Relaxed structures from a DFT study of H on N's site at the threading mixed (a+c) dislocation in GaN (P63mc)

They can include metastable forms and reference structures, such as a clean host or a free molecule. Learned potentials proposed many of the starting structures, and made any amorphous part.

The defect in the dipole's cell (Ga336HN335), relaxed in r2SCAN:
672
Lattice="19.2073 -19.3712 2.4399 18.9034 19.3712 -3.2153 0 0 10.3674" pbc="T T T"
N 21.722 9.211 -1.772
N 16.983 11.982 -1.832
N 23.351 11.992 -1.787
N 20.189 11.979 -1.74
N 15.531 14.824 -1.732
N 18.758 14.762 -1.624
N 21.941 14.76 -1.62
Ga 28.047 7.444 -1.518
Ga 13.698 10.151 -1.514
Ga 15.305 7.285 -1.365
Ga 26.459 10.16 -1.376
N 20.642 17.534 -1.412
N 17.466 17.562 -1.41
Ga 16.912 10.108 -1.25
Ga 15.374 12.93 -1.263
Ga 24.92 7.42 -1.21
Ga 23.311 10.155 -1.177
Ga 24.95 12.914 -1.181
Ga 26.625 4.709 -1.147
Ga 18.556 7.345 -1.133
Ga 21.765 7.384 -1.087
Ga 20.129 10.127 -1.136
Ga 18.597 12.892 -1.1
Ga 21.791 12.904 -1.076
Ga 23.514 4.645 -0.954
Ga 17.18 15.688 -0.956
Ga 20.337 4.61 -0.919
Ga 20.381 15.669 -0.915
Ga 28.595 2.073 -0.83
Ga 22.297 1.866 -0.653
Ga 25.456 1.909 -0.728
Ga 19.093 18.447 -0.692
Ga 35.339 0.971 -0.619
Ga 32.193 1.236 -0.63
Ga 19.137 1.823 -0.633
Ga 24.21 -0.885 -0.359
Ga 27.369 -0.828 -0.428
N 32.569 4.779 -0.38
N 7.084 4.647 -0.275
Ga 12.85 0.54 -0.128
Ga 34.166 3.773 -0.121
N 10.358 4.581 -0.104
N 8.866 7.404 -0.056
Ga 9.885 0.844 0.034
Ga 6.737 0.915 0.045
Ga 3.574 0.921 0.061
N 10.529 10.212 0.115
Ga 29.557 -3.582 0.184
N 12.124 7.328 0.236
N 31.477 -4.428 0.32
Ga 16.79 -3.8 0.309
Ga 5.448 3.699 0.268
Ga 8.658 3.669 0.337
N 29.556 4.793 0.252
N 13.727 4.408 0.416
N 27.985 7.468 0.422
Ga 7.214 6.475 0.458
N 13.732 10.176 0.458
Ga 11.931 3.578 0.565
N 15.335 7.282 0.607
N 26.412 10.182 0.569
N 12.205 -4.774 0.722
Ga 31.191 4.078 0.711
Ga 10.431 6.419 0.65
N 24.897 7.416 0.736
N 16.928 10.118 0.715
N 15.388 12.956 0.703
Ga 15.4 -6.591 0.827
Ga 31.332 -6.316 0.826
N 26.598 4.686 0.795
N 18.571 7.328 0.829
N 20.125 10.132 0.82
N 23.286 10.166 0.773
N 24.903 12.946 0.767
N 10.648 -7.44 0.879
N 17.128 4.504 0.928
Ga 29.61 6.6 0.873
N 21.765 7.373 0.867
Ga 12.086 9.209 0.891
N 18.586 12.912 0.86
N 21.761 12.927 0.877
N 33.492 -1.7 1.037
N 20.362 4.58 1.04
N 23.522 4.622 0.997
Ga 13.677 6.292 1.032
N 17.144 15.718 1.005
N 20.337 15.702 1.041
N 28.644 2.001 1.119
Ga 28.024 9.271 1.053
Ga 13.703 12.051 1.13
N 7.559 -7.39 1.234
Ga 13.847 -4.065 1.181
N 25.484 1.876 1.228
Ga 15.286 9.172 1.214
Ga 12.28 -6.586 1.33
N 9.231 -4.667 1.266
Ga 33.121 -3.593 1.309
N 30.287 -0.572 1.345
N 35.353 1.014 1.341
N 32.226 1.313 1.309
N 16.007 1.64 1.348
N 19.162 1.78 1.325
N 22.324 1.834 1.304
Ga 26.507 6.529 1.3
Ga 24.887 9.247 1.337
N 19.046 18.488 1.262
Ga 28.199 3.83 1.383
Ga 16.957 6.398 1.411
Ga 18.521 9.195 1.418
Ga 16.949 11.974 1.385
Ga 23.351 11.99 1.446
Ga 10.698 -9.243 1.493
N 6.171 -4.609 1.5
N 27.359 -0.854 1.525
Ga 20.195 6.448 1.547
Ga 23.376 6.478 1.51
Ga 21.726 9.222 1.458
Ga 20.171 11.973 1.486
Ga 15.46 14.788 1.452
N 11.203 -1.985 1.562
N 21.07 -0.964 1.642
N 24.228 -0.922 1.594
Ga 15.596 3.514 1.582
Ga 18.719 14.74 1.592
Ga 21.917 14.745 1.608
N 8.063 -1.849 1.687
N 14.76 -1.364 1.699
N 17.896 -1.057 1.713
Ga 18.808 3.652 1.738
Ga 25.137 3.734 1.657
Ga 9.171 -6.506 1.777
Ga 10.835 -3.823 1.847
N 4.905 -1.832 1.769
Ga 35.142 -0.872 1.768
N 12.831 0.572 1.802
Ga 21.996 3.698 1.753
N 34.142 3.853 1.814
Ga 17.432 17.53 1.81
Ga 20.61 17.512 1.814
N 23.019 -3.71 1.917
N 26.223 -3.675 1.931
Ga 32.099 -0.619 1.857
Ga 27.141 1.028 1.927
N 19.866 -3.75 2.005
N 3.599 0.943 2.016
N 6.761 0.942 2
N 9.899 0.885 1.986
Ga 23.96 0.953 2.013
Ga 30.339 1.42 1.972
N 23.074 -14.722 2.127
N 24.816 -6.459 2.15
Ga 7.775 -3.708 2.137
N 29.47 -3.554 2.124
Ga 17.664 0.831 2.095
Ga 20.799 0.911 2.06
Ga 33.836 1.999 2.123
N 19.902 -14.723 2.194
N 21.622 -6.489 2.175
N 16.768 -3.883 2.245
Ga 14.653 0.579 2.246
N 5.474 3.723 2.227
N 21.633 -11.98 2.268
N 24.832 -11.963 2.252
N 23.272 -9.224 2.253
N 26.492 -9.19 2.315
N 28.062 -6.394 2.305
Ga 4.644 -3.692 2.264
Ga 25.867 -1.788 2.315
Ga 29.017 -1.67 2.275
N 8.689 3.704 2.3
N 16.781 -14.665 2.384
N 18.476 -11.973 2.429
N 20.095 -9.249 2.353
N 18.474 -6.54 2.363
Ga 19.546 -1.884 2.424
Ga 22.704 -1.838 2.354
Ga 12.878 -1.398 2.402
Ga 9.709 -1.001 2.387
N 7.237 6.494 2.418
Ga 19.614 -18.452 2.537
Ga 16.387 -2.037 2.525
Ga 3.356 -0.923 2.501
Ga 6.527 -0.929 2.457
N 11.962 3.602 2.522
N 31.074 3.763 2.523
N 16.94 -9.259 2.613
Ga 24.653 -4.581 2.628
N 10.467 6.438 2.617
Ga 21.48 -15.683 2.729
N 15.339 -11.939 2.748
Ga 21.482 -4.623 2.67
Ga 27.907 -4.486 2.748
Ga 11.564 1.704 2.717
Ga 2.048 1.846 2.742
Ga 8.388 1.822 2.73
Ga 5.216 1.853 2.718
Ga 18.339 -15.68 2.841
Ga 23.238 -7.369 2.83
N 15.342 -6.563 2.765
N 31.35 -6.307 2.791
Ga 18.384 -4.685 2.847
N 29.549 6.537 2.811
Ga 20.066 -12.921 2.941
Ga 23.228 -12.904 2.853
Ga 21.7 -10.153 2.933
Ga 24.88 -10.118 2.907
Ga 20.089 -7.412 2.941
Ga 26.446 -7.316 2.885
Ga 7.103 4.62 2.947
Ga 32.677 4.683 2.867
N 12.118 9.209 2.864
Ga 28.088 -10.106 3.042
N 13.79 -9.243 3.006
N 13.728 -3.78 2.998
N 13.736 6.304 3.01
N 27.975 9.241 2.994
Ga 18.554 -10.167 3.113
Ga 10.362 4.538 3.108
N 13.711 12.092 3.097
Ga 16.94 -12.892 3.175
N 12.207 -11.899 3.194
Ga 16.97 -7.443 3.228
Ga 29.68 -7.273 3.167
N 26.452 6.486 3.244
Ga 8.854 7.389 3.161
N 15.311 9.178 3.184
N 12.218 -6.529 3.269
Ga 15.317 -4.724 3.322
N 33.099 -3.568 3.285
N 28.1 3.742 3.321
N 24.859 9.23 3.284
Ga 10.489 10.209 3.33
Ga 15.417 -10.147 3.442
N 10.641 -9.209 3.434
N 16.981 6.382 3.377
Ga 12.082 7.308 3.446
N 18.533 9.193 3.379
N 21.719 9.213 3.411
N 16.966 11.993 3.352
N 20.184 11.981 3.443
N 23.349 11.993 3.396
N 15.506 14.837 3.428
Ga 31.328 -4.434 3.469
N 15.537 3.523 3.522
Ga 29.704 4.74 3.497
N 20.184 6.426 3.504
N 23.341 6.448 3.46
Ga 13.834 -12.807 3.59
N 25.067 3.685 3.603
N 18.753 14.763 3.553
N 21.939 14.76 3.562
Ga 13.842 -7.448 3.665
N 9.11 -6.464 3.721
N 35.101 -0.834 3.72
N 18.765 3.622 3.696
N 21.944 3.657 3.707
Ga 13.761 4.423 3.65
Ga 28.047 7.445 3.665
Ga 13.681 10.176 3.663
N 10.739 -3.739 3.783
N 32.071 -0.599 3.797
Ga 15.3 7.294 3.816
Ga 26.458 10.16 3.808
N 20.64 17.535 3.77
N 17.463 17.569 3.771
Ga 12.269 -10.111 3.863
N 27.062 0.99 3.887
N 30.276 1.328 3.915
Ga 16.904 10.115 3.932
Ga 15.352 12.941 3.92
Ga 12.353 -4.729 3.968
N 17.613 0.789 4.045
N 20.741 0.862 4.013
N 23.89 0.902 3.968
Ga 26.622 4.713 4.036
Ga 18.553 7.348 4.05
Ga 24.919 7.422 3.974
Ga 20.126 10.129 4.047
Ga 23.309 10.156 4.006
Ga 24.949 12.914 4.002
Ga 10.713 -7.419 4.124
N 7.707 -3.658 4.082
N 33.83 2.076 4.073
Ga 17.083 4.556 4.14
Ga 21.763 7.386 4.096
Ga 18.591 12.893 4.084
Ga 21.789 12.904 4.107
N 4.589 -3.652 4.215
Ga 33.449 -1.758 4.237
N 28.908 -1.712 4.217
N 14.614 0.551 4.179
Ga 23.509 4.648 4.229
Ga 17.197 15.696 4.227
N 22.639 -1.891 4.307
N 25.792 -1.841 4.269
N 12.823 -1.324 4.338
N 9.649 -0.949 4.346
Ga 28.585 2.08 4.344
Ga 20.334 4.612 4.264
Ga 20.383 15.67 4.267
N 19.489 -1.94 4.378
N 6.468 -0.881 4.413
N 19.633 -18.425 4.494
Ga 7.584 -7.389 4.475
Ga 9.26 -4.692 4.51
N 16.381 -2.116 4.475
N 3.303 -0.882 4.455
Ga 32.186 1.239 4.541
Ga 19.133 1.825 4.55
Ga 22.29 1.869 4.53
Ga 25.444 1.921 4.453
Ga 19.096 18.451 4.492
N 21.422 -4.667 4.621
N 24.6 -4.62 4.587
Ga 30.294 -0.535 4.646
Ga 35.328 0.962 4.56
Ga 15.982 1.716 4.57
N 21.498 -15.661 4.683
Ga 6.162 -4.624 4.736
N 27.84 -4.538 4.709
N 11.5 1.788 4.675
N 1.999 1.887 4.696
N 5.171 1.894 4.673
N 8.347 1.871 4.687
N 18.345 -15.65 4.791
N 23.238 -12.888 4.808
N 23.215 -7.387 4.785
N 18.303 -4.744 4.791
Ga 11.15 -2.072 4.795
Ga 24.19 -0.881 4.818
Ga 27.307 -0.776 4.774
N 32.571 4.78 4.804
N 20.059 -12.905 4.89
N 21.686 -10.152 4.884
N 24.886 -10.115 4.866
N 20.042 -7.433 4.888
N 26.445 -7.333 4.851
Ga 8.031 -1.882 4.913
Ga 14.73 -1.283 4.936
Ga 17.873 -0.995 4.935
Ga 21.04 -0.924 4.869
N 7.084 4.65 4.909
N 28.112 -10.105 5.009
Ga 4.874 -1.853 4.997
N 16.912 -12.87 5.117
N 18.52 -10.167 5.058
N 29.705 -7.284 5.14
Ga 22.982 -3.674 5.143
Ga 26.154 -3.619 5.145
Ga 12.849 0.541 5.056
Ga 34.166 3.772 5.063
N 10.357 4.583 5.08
N 8.868 7.413 5.129
N 16.901 -7.475 5.171
Ga 19.848 -3.71 5.238
Ga 9.884 0.844 5.218
Ga 3.571 0.92 5.244
Ga 6.735 0.915 5.229
Ga 18.091 -17.514 5.251
N 15.198 -4.816 5.26
N 10.536 10.236 5.305
Ga 19.954 -14.76 5.428
Ga 23.109 -14.749 5.356
N 15.362 -10.163 5.384
Ga 21.619 -6.462 5.407
Ga 24.794 -6.425 5.375
N 31.088 -4.347 5.4
Ga 29.28 -3.42 5.445
N 29.557 4.795 5.436
N 12.123 7.331 5.42
N 13.77 -12.845 5.53
Ga 21.663 -11.991 5.501
Ga 24.843 -11.97 5.479
Ga 23.277 -9.213 5.482
Ga 26.479 -9.179 5.537
Ga 28.019 -6.353 5.512
Ga 16.787 -3.8 5.492
Ga 5.448 3.7 5.452
Ga 8.657 3.67 5.521
Ga 16.856 -14.717 5.623
Ga 20.121 -9.242 5.589
N 13.768 -7.483 5.605
Ga 18.494 -6.512 5.604
N 13.724 4.409 5.598
Ga 7.217 6.48 5.642
N 27.985 7.468 5.605
N 13.747 10.16 5.635
Ga 18.528 -11.993 5.668
Ga 11.929 3.579 5.748
N 12.208 -10.14 5.803
Ga 10.432 6.422 5.834
N 15.337 7.276 5.789
N 26.413 10.182 5.752
Ga 16.988 -9.27 5.855
N 12.204 -4.773 5.905
Ga 31.192 4.078 5.891
N 24.897 7.416 5.92
N 16.934 10.111 5.897
N 15.416 12.954 5.888
Ga 15.406 -11.976 5.99
Ga 15.399 -6.59 6.01
Ga 31.253 -6.249 5.976
N 26.597 4.687 5.978
N 18.572 7.325 6.012
N 21.765 7.373 6.05
N 20.128 10.13 6.003
N 23.288 10.165 5.956
N 18.599 12.911 6.043
N 24.906 12.946 5.951
N 10.647 -7.439 6.063
N 17.128 4.502 6.111
Ga 29.61 6.601 6.057
Ga 12.092 9.212 6.072
N 21.767 12.926 6.061
Ga 13.847 -9.273 6.249
N 33.493 -1.652 6.205
N 20.361 4.58 6.224
N 23.52 4.624 6.18
Ga 13.678 6.291 6.216
Ga 28.025 9.271 6.237
N 17.204 15.723 6.185
N 20.359 15.704 6.222
N 28.641 2 6.297
Ga 13.741 12.02 6.306
Ga 12.277 -11.937 6.436
N 7.558 -7.389 6.418
N 9.23 -4.667 6.45
Ga 13.846 -4.064 6.365
N 25.477 1.885 6.411
Ga 15.294 9.161 6.396
N 19.062 18.492 6.445
Ga 12.28 -6.586 6.513
N 35.351 1.027 6.521
N 32.213 1.312 6.486
N 16.005 1.639 6.532
N 19.16 1.78 6.509
N 22.319 1.836 6.487
Ga 26.508 6.529 6.484
Ga 24.888 9.246 6.521
Ga 33.247 -3.499 6.575
N 30.278 -0.588 6.576
Ga 28.2 3.832 6.565
Ga 16.959 6.395 6.595
Ga 18.526 9.191 6.602
Ga 21.729 9.221 6.642
Ga 16.967 11.964 6.568
Ga 23.355 11.988 6.63
Ga 10.697 -9.243 6.677
N 6.17 -4.608 6.684
N 11.202 -1.985 6.745
N 27.3 -0.813 6.718
Ga 20.196 6.447 6.731
Ga 23.376 6.479 6.694
Ga 20.18 11.969 6.67
Ga 15.567 14.773 6.674
N 21.061 -0.963 6.825
N 24.203 -0.915 6.773
Ga 15.598 3.513 6.768
Ga 25.134 3.738 6.842
Ga 18.756 14.737 6.783
Ga 21.93 14.743 6.793
N 8.062 -1.849 6.87
N 14.758 -1.365 6.883
N 17.892 -1.057 6.896
Ga 18.808 3.651 6.922
Ga 21.995 3.699 6.938
Ga 9.171 -6.506 6.961
Ga 10.834 -3.823 7.031
N 4.904 -1.831 6.952
Ga 35.156 -0.848 6.954
N 12.83 0.571 6.986
N 34.139 3.852 6.998
Ga 17.457 17.533 6.999
Ga 20.621 17.512 6.999
N 23.003 -3.708 7.101
N 26.161 -3.651 7.111
Ga 32.094 -0.61 7.06
Ga 27.134 1.052 7.129
N 18.041 -17.466 7.205
N 19.86 -3.75 7.189
N 3.598 0.944 7.199
N 6.761 0.942 7.184
N 9.898 0.885 7.169
Ga 20.796 0.912 7.245
Ga 23.954 0.959 7.196
Ga 30.336 1.44 7.17
N 23.074 -14.72 7.312
N 24.82 -6.45 7.335
Ga 7.774 -3.708 7.32
Ga 28.937 -1.754 7.346
Ga 17.663 0.83 7.279
Ga 33.828 1.999 7.307
N 19.901 -14.724 7.378
N 24.837 -11.955 7.437
N 23.275 -9.222 7.437
N 21.623 -6.489 7.359
N 16.765 -3.884 7.429
Ga 4.644 -3.692 7.447
Ga 14.652 0.578 7.43
N 5.474 3.724 7.41
N 21.634 -11.98 7.452
N 20.096 -9.25 7.536
N 26.505 -9.166 7.501
N 18.474 -6.541 7.547
N 28.096 -6.316 7.482
Ga 22.691 -1.835 7.54
Ga 25.832 -1.764 7.504
N 8.689 3.704 7.484
N 16.781 -14.665 7.567
N 18.477 -11.974 7.613
Ga 19.541 -1.884 7.608
Ga 12.877 -1.398 7.586
Ga 9.709 -1.001 7.57
Ga 6.527 -0.928 7.641
N 7.24 6.497 7.602
Ga 19.608 -18.454 7.72
Ga 16.384 -2.037 7.709
Ga 3.357 -0.923 7.684
N 11.961 3.601 7.706
N 31.071 3.756 7.704
N 16.941 -9.26 7.797
Ga 24.624 -4.579 7.825
N 10.468 6.438 7.801
Ga 21.479 -15.683 7.913
N 15.339 -11.939 7.932
N 15.342 -6.564 7.949
Ga 21.474 -4.624 7.855
Ga 27.839 -4.414 7.893
Ga 11.564 1.704 7.9
Ga 2.048 1.847 7.925
Ga 8.388 1.822 7.913
Ga 5.216 1.854 7.902
Ga 18.337 -15.682 8.024
Ga 23.23 -12.901 8.037
Ga 23.241 -7.369 8.013
N 31.433 -6.323 7.96
Ga 18.381 -4.686 8.031
N 29.549 6.535 7.995
N 12.127 9.203 8.046
Ga 20.066 -12.921 8.124
Ga 21.702 -10.153 8.116
Ga 24.888 -10.107 8.091
Ga 20.089 -7.413 8.124
Ga 26.464 -7.288 8.066
Ga 7.104 4.621 8.13
Ga 32.674 4.681 8.051
Ga 28.097 -10.092 8.228
N 13.791 -9.243 8.19
N 13.728 -3.781 8.183
H 30.373 -3.705 8.217
N 13.738 6.3 8.194
N 27.976 9.24 8.178
Ga 18.555 -10.168 8.297
Ga 10.362 4.538 8.291
Ga 8.856 7.391 8.344
N 13.756 12.042 8.284
Ga 16.94 -12.893 8.359
N 12.208 -11.899 8.377
Ga 16.97 -7.444 8.412
Ga 29.732 -7.236 8.353
N 26.453 6.483 8.428
N 15.323 9.162 8.369
N 12.218 -6.529 8.453
Ga 15.317 -4.726 8.507
N 33.284 -3.538 8.498
N 28.102 3.734 8.504
N 24.86 9.229 8.467
Ga 10.502 10.208 8.511
Ga 15.417 -10.147 8.626
N 10.642 -9.209 8.618
N 16.985 6.376 8.561
N 23.344 6.445 8.644
Ga 12.084 7.304 8.629
N 18.539 9.188 8.563
N 15.539 3.521 8.707
Ga 29.703 4.738 8.681
N 20.187 6.423 8.688
Ga 13.835 -12.806 8.774
Ga 13.843 -7.449 8.849
Ga 31.612 -4.503 8.763
N 25.072 3.679 8.789
Ga 13.763 4.421 8.835
N 9.111 -6.464 8.904
N 35.134 -0.818 8.905
N 18.768 3.62 8.88
N 21.947 3.655 8.891
Ga 12.27 -10.111 9.047
N 10.74 -3.739 8.966
N 32.107 -0.603 8.989
N 27.083 0.973 9.087
N 30.285 1.317 9.102
Ga 12.353 -4.729 9.151
N 17.616 0.788 9.229
N 20.746 0.861 9.198
N 23.899 0.898 9.152
Ga 10.714 -7.419 9.307
N 7.71 -3.658 9.266
N 28.972 -1.812 9.331
N 33.834 2.076 9.257
Ga 17.086 4.553 9.325
N 4.597 -3.651 9.398
Ga 33.504 -1.739 9.45
N 14.616 0.549 9.363
N 22.654 -1.89 9.494
N 25.818 -1.845 9.459
N 12.824 -1.325 9.522
N 9.651 -0.949 9.53
N 19.496 -1.94 9.563
N 3.31 -0.881 9.639
N 6.471 -0.881 9.596
N 19.632 -18.422 9.677
Ga 7.586 -7.389 9.659
Ga 9.262 -4.692 9.694
N 16.384 -2.116 9.66
N 21.436 -4.664 9.807
N 24.638 -4.614 9.782
Ga 30.308 -0.569 9.773
Ga 15.985 1.714 9.755
N 21.498 -15.66 9.866
Ga 6.167 -4.624 9.92
N 27.948 -4.518 9.866
N 11.502 1.787 9.858
N 2.002 1.888 9.879
N 5.174 1.894 9.857
N 8.349 1.87 9.87
N 18.345 -15.647 9.973
N 23.24 -12.886 9.992
N 24.892 -10.11 10.049
N 23.224 -7.383 9.968
N 26.466 -7.322 10.028
N 18.309 -4.743 9.976
Ga 11.152 -2.072 9.979
N 20.06 -12.904 10.074
N 21.689 -10.15 10.067
N 20.046 -7.432 10.072
Ga 8.033 -1.882 10.097
Ga 14.732 -1.284 10.121
Ga 17.877 -0.996 10.119
Ga 21.049 -0.925 10.053
N 18.521 -10.167 10.242
N 28.121 -10.099 10.193
Ga 4.879 -1.853 10.181
N 16.912 -12.87 10.301
N 29.749 -7.266 10.326
Ga 23.002 -3.674 10.33
Ga 26.215 -3.62 10.343
Ga 18.091 -17.508 10.435
N 16.903 -7.474 10.354
N 15.201 -4.816 10.444
Ga 19.855 -3.71 10.422
Ga 23.11 -14.748 10.54
Ga 19.954 -14.758 10.612
N 15.362 -10.164 10.567
Ga 21.624 -6.461 10.59
Ga 24.806 -6.425 10.561
N 13.768 -12.847 10.714
Ga 21.664 -11.99 10.685
Ga 24.845 -11.968 10.661
Ga 23.281 -9.211 10.667
Ga 26.484 -9.176 10.721
Ga 28.045 -6.362 10.704
Ga 16.854 -14.717 10.807
Ga 20.122 -9.241 10.773
N 13.768 -7.483 10.789
Ga 18.497 -6.512 10.787
Ga 18.528 -11.992 10.852
N 12.208 -10.141 10.987
Ga 16.988 -9.27 11.039
Ga 15.405 -11.977 11.173
Ga 13.848 -9.274 11.433
Ga 12.276 -11.938 11.62
N 18.049 -17.461 12.389
